Relaxed crystal structures

ZnP2 (I4122), relaxed in r2SCAN+rVV10:
{"group": "I4_122", "cell": {"a": 7.258, "c": 4.179}, "sites": [["Zn", "4b", 0, 0, 0.5], ["P", "8f", 0.062, 0.25, 0.125]]}

ZnAlSbSe (Pmm2), relaxed in r2SCAN+rVV10:
{"group": "Pmm2", "cell": {"a": 4.213, "b": 4.239, "c": 5.768}, "sites": [["Zn", "1a", 0, 0, 0], ["Sb", "1c", 0.5, 0, 0.2495], ["Al", "1d", 0.5, 0.5, 0.5092], ["Se", "1b", 0, 0.5, 0.751]]}

CaZnAs4 (F222), relaxed in r2SCAN:
{"group": "F222", "cell": {"a": 10.723, "b": 11.981, "c": 4.769}, "sites": [["Zn", "4a", 0, 0, 0], ["Ca", "4c", 0.25, 0.25, 0.25], ["As", "16k", 0.1469, 0.086, 0.65]]}

MgZnAs4 (F222), relaxed in r2SCAN+rVV10:
{"group": "F222", "cell": {"a": 10.753, "b": 11.113, "c": 4.495}, "sites": [["Zn", "4a", 0, 0, 0], ["Mg", "4c", 0.25, 0.25, 0.25], ["As", "16k", 0.1476, 0.0961, 0.6354]]}
